Relaxed crystal structures

BiOS (I4/mmm), relaxed in rev-vdW-DF2:
{"group": "I4/mmm", "cell": {"a": 3.942, "c": 14.665}, "sites": [["Bi", "4e", 0, 0, 0.1624], ["O", "4d", 0, 0.5, 0.25], ["S", "4e", 0, 0, 0.4288]]}

BiOS (Cmce), relaxed in rev-vdW-DF2:
{"group": "Cmce", "cell": {"a": 13.04, "b": 5.836, "c": 5.816}, "sites": [["Bi", "8d", 0.1584, 0, 0], ["O", "8e", 0.25, 0.2394, 0.25], ["S", "8f", 0, 0.374, 0.1274]]}

Bi2AsS2 (P-1), relaxed in rev-vdW-DF2:
{"group": "P-1", "cell": {"a": 7.655, "b": 4.286, "c": 10.022, "alpha": 94.55, "beta": 76.78, "gamma": 118.4}, "sites": [["As", "2i", 0.1769, 0.0324, -0.0136], ["Bi", "2i", 0.8434, 0.5164, 0.2221], ["Bi", "2i", 0.3309, 0.4969, 0.22], ["S", "2i", 0.9692, 0.1837, 0.3742], ["S", "2i", 0.448, 0.1654, 0.3612]]}
